Relaxed surfaces of CuRh7Ge8 (Pm)

Miller indices refer to the conventional cell with roughly a = 11.2 Å, b = 3.4 Å, c = 6.3 Å, beta = 90.1°. A slab's termination, or an adsorbate's site, needn't be the most stable one. Unless it was free, the lattice is the bulk crystal's, which may come from another functional.

A (011) slab (3 Cu, 24 Ge and 21 Rh atoms), relaxed in RPBE with the first 28 atoms held:
48
Lattice="7.3269 0 0 -0.0196 11.291 0 0 0 22.5055" pbc="T T F"
Ge 1.732 10.239 6.098
Ge 5.371 3.868 6.185
Ge 1.695 4.582 6.213
Ge 5.325 9.473 6.186
Cu 6.863 0.078 6.825
Rh 3.238 2.78 6.823
Rh 6.907 5.68 6.817
Rh 3.202 8.416 6.823
Rh 0.133 2.827 7.063
Rh 3.799 5.572 7.062
Rh 0.135 8.639 7.062
Rh 3.799 11.201 7.071
Ge 5.322 1.726 7.847
Ge 1.722 1.125 7.879
Ge 1.658 6.756 7.879
Ge 5.357 7.341 7.877
Ge 3.566 3.903 8.999
Ge 7.215 4.557 8.992
Ge 3.546 9.495 8.994
Ge 7.25 10.158 9.016
Cu 5.062 0.019 9.808
Rh 1.442 2.801 9.834
Rh 5.116 5.654 9.842
Rh 1.453 8.433 9.845
Rh 5.656 2.739 10.132
Rh 1.996 5.618 10.137
Rh 5.666 8.548 10.143
Rh 1.98 11.25 10.133
Ge 3.514 1.762 10.917
Ge 7.283 1.154 11.016
Ge 7.199 6.713 10.972
Ge 3.551 7.356 10.982
Ge 1.793 3.905 12.107
Ge 5.423 4.475 12.097
Ge 1.781 9.522 12.105
Ge 5.467 10.134 12.175
Rh 6.98 2.743 12.95
Rh 3.338 5.664 12.91
Rh 7.002 8.365 12.931
Cu 3.311 11.272 12.907
Rh 3.917 2.682 13.14
Rh 0.216 5.569 13.136
Rh 0.265 11.235 13.1
Rh 3.885 8.496 13.151
Ge 1.753 1.787 13.814
Ge 5.428 6.656 13.758
Ge 1.767 7.364 13.772
Ge 5.515 1.002 13.925

A (011) slab with H added as an adsorbate (3 Cu, 24 Ge, 1 H and 21 Rh atoms), relaxed in RPBE with the first 28 atoms held:
49
Lattice="7.3269 0 0 -0.0196 11.291 0 0 0 22.5055" pbc="T T F"
Ge 5.511 1.002 6.069
Ge 1.738 1.787 6.179
Ge 5.421 6.654 6.247
Ge 1.759 7.363 6.233
Rh 3.909 2.69 6.827
Rh 3.879 8.499 6.843
Rh 0.209 5.565 6.862
Rh 0.258 11.229 6.897
Rh 6.972 2.736 7.066
Rh 3.331 5.666 7.097
Rh 6.996 8.361 7.078
Cu 3.304 11.275 7.086
Ge 5.46 10.134 7.828
Ge 1.785 3.906 7.897
Ge 5.412 4.469 7.908
Ge 1.775 9.524 7.9
Ge 7.284 1.127 8.992
Ge 3.518 1.784 9.047
Ge 7.201 6.696 9.031
Ge 3.556 7.374 9.02
Rh 5.656 2.739 9.873
Rh 1.996 5.618 9.869
Rh 5.666 8.548 9.863
Rh 1.98 11.25 9.872
Cu 5.062 0.019 10.198
Rh 1.442 2.801 10.172
Rh 5.116 5.654 10.164
Rh 1.453 8.433 10.161
Ge 7.262 10.158 10.932
Ge 3.57 3.904 10.972
Ge 7.217 4.539 10.989
Ge 3.551 9.512 10.986
Ge 1.681 1.123 12.132
Ge 1.608 6.763 12.105
Ge 5.347 7.348 12.097
Ge 5.286 1.723 12.153
Rh 0.088 2.824 12.937
Rh 0.095 8.65 12.912
Rh 3.761 11.187 12.889
Rh 3.746 5.645 13.033
Cu 6.831 0.072 13.144
Rh 3.196 2.807 13.145
Rh 6.873 5.677 13.157
Rh 3.164 8.419 13.233
Ge 5.328 3.871 13.796
Ge 1.645 4.576 13.788
Ge 5.295 9.49 13.822
Ge 1.69 10.251 13.915
H 3.536 6.917 14.179

A (011) slab with H added as an adsorbate (3 Cu, 24 Ge, 1 H and 21 Rh atoms), relaxed in RPBE with the first 28 atoms held:
49
Lattice="7.3269 0 0 -0.0196 11.291 0 0 0 22.5055" pbc="T T F"
Ge 1.732 10.239 6.098
Ge 5.371 3.868 6.185
Ge 1.695 4.582 6.213
Ge 5.325 9.473 6.186
Cu 6.863 0.078 6.825
Rh 3.238 2.78 6.823
Rh 6.907 5.68 6.817
Rh 3.202 8.416 6.823
Rh 0.133 2.827 7.063
Rh 3.799 5.572 7.062
Rh 0.135 8.639 7.062
Rh 3.799 11.201 7.071
Ge 5.322 1.726 7.847
Ge 1.722 1.125 7.879
Ge 1.658 6.756 7.879
Ge 5.357 7.341 7.877
Ge 3.566 3.903 8.999
Ge 7.215 4.557 8.992
Ge 3.546 9.495 8.994
Ge 7.25 10.158 9.016
Cu 5.062 0.019 9.808
Rh 1.442 2.801 9.834
Rh 5.116 5.654 9.842
Rh 1.453 8.433 9.845
Rh 5.656 2.739 10.132
Rh 1.996 5.618 10.137
Rh 5.666 8.548 10.143
Rh 1.98 11.25 10.133
Ge 3.518 1.748 10.912
Ge 7.275 1.131 10.978
Ge 7.2 6.708 10.955
Ge 3.556 7.359 10.987
Ge 1.849 3.91 12.077
Ge 5.432 4.482 12.07
Ge 1.817 9.519 12.102
Ge 5.508 10.132 12.167
Rh 3.373 5.666 12.923
Rh 7.043 8.339 12.896
Cu 3.355 11.26 12.9
Rh 7.038 2.793 13.007
Rh 3.952 2.681 13.123
Rh 0.309 11.25 13.073
Rh 0.264 5.558 13.203
Rh 3.927 8.5 13.155
Ge 1.808 1.757 13.816
Ge 5.462 6.66 13.767
Ge 1.806 7.379 13.788
Ge 5.555 0.993 13.908
H 7.264 4.087 14.151

A (011) slab with H added as an adsorbate (3 Cu, 24 Ge, 1 H and 21 Rh atoms), relaxed in RPBE with the first 28 atoms held:
49
Lattice="7.3269 0 0 -0.0196 11.291 0 0 0 22.5055" pbc="T T F"
Ge 5.511 1.002 6.069
Ge 1.738 1.787 6.179
Ge 5.421 6.654 6.247
Ge 1.759 7.363 6.233
Rh 3.909 2.69 6.827
Rh 3.879 8.499 6.843
Rh 0.209 5.565 6.862
Rh 0.258 11.229 6.897
Rh 6.972 2.736 7.066
Rh 3.331 5.666 7.097
Rh 6.996 8.361 7.078
Cu 3.304 11.275 7.086
Ge 5.46 10.134 7.828
Ge 1.785 3.906 7.897
Ge 5.412 4.469 7.908
Ge 1.775 9.524 7.9
Ge 7.284 1.127 8.992
Ge 3.518 1.784 9.047
Ge 7.201 6.696 9.031
Ge 3.556 7.374 9.02
Rh 5.656 2.739 9.873
Rh 1.996 5.618 9.869
Rh 5.666 8.548 9.863
Rh 1.98 11.25 9.872
Cu 5.062 0.019 10.198
Rh 1.442 2.801 10.172
Rh 5.116 5.654 10.164
Rh 1.453 8.433 10.161
Ge 3.566 3.93 11.013
Ge 7.226 4.57 10.967
Ge 3.555 9.509 10.997
Ge 7.262 10.161 10.954
Ge 1.782 1.13 12.088
Ge 5.301 1.717 12.127
Ge 1.661 6.755 12.13
Ge 5.363 7.338 12.131
Rh 0.149 8.66 12.92
Rh 3.802 11.197 12.935
Rh 0.115 2.711 13.029
Rh 3.795 5.58 12.967
Rh 3.246 2.785 13.191
Rh 6.903 5.644 13.159
Rh 3.21 8.419 13.173
Cu 6.894 0.085 13.292
Ge 5.366 3.875 13.82
Ge 1.689 4.575 13.782
Ge 5.335 9.472 13.807
Ge 1.754 10.219 13.932
H 7.261 1.607 14.258

A (011) slab with H added as an adsorbate (3 Cu, 24 Ge, 1 H and 21 Rh atoms), relaxed in RPBE with the first 28 atoms held:
49
Lattice="7.3269 0 0 -0.0196 11.291 0 0 0 22.5055" pbc="T T F"
Ge 5.511 1.002 6.069
Ge 1.738 1.787 6.179
Ge 5.421 6.654 6.247
Ge 1.759 7.363 6.233
Rh 3.909 2.69 6.827
Rh 3.879 8.499 6.843
Rh 0.209 5.565 6.862
Rh 0.258 11.229 6.897
Rh 6.972 2.736 7.066
Rh 3.331 5.666 7.097
Rh 6.996 8.361 7.078
Cu 3.304 11.275 7.086
Ge 5.46 10.134 7.828
Ge 1.785 3.906 7.897
Ge 5.412 4.469 7.908
Ge 1.775 9.524 7.9
Ge 7.284 1.127 8.992
Ge 3.518 1.784 9.047
Ge 7.201 6.696 9.031
Ge 3.556 7.374 9.02
Rh 5.656 2.739 9.873
Rh 1.996 5.618 9.869
Rh 5.666 8.548 9.863
Rh 1.98 11.25 9.872
Cu 5.062 0.019 10.198
Rh 1.442 2.801 10.172
Rh 5.116 5.654 10.164
Rh 1.453 8.433 10.161
Ge 7.26 10.154 10.908
Ge 3.562 3.914 10.988
Ge 7.216 4.545 10.988
Ge 3.554 9.522 10.978
Ge 5.281 1.736 12.148
Ge 1.612 6.77 12.129
Ge 5.31 7.366 12.147
Ge 1.679 1.088 12.169
Rh 0.093 2.83 12.928
Rh 3.757 5.581 12.922
Rh 0.087 8.674 12.899
Rh 3.788 11.198 12.874
Cu 6.809 0.069 13.092
Rh 6.861 5.684 13.149
Rh 3.163 8.431 13.136
Rh 3.194 2.792 13.159
Ge 5.329 3.871 13.8
Ge 1.651 4.586 13.769
Ge 5.286 9.495 13.828
Ge 1.69 10.236 13.981
H 1.527 10.715 15.468
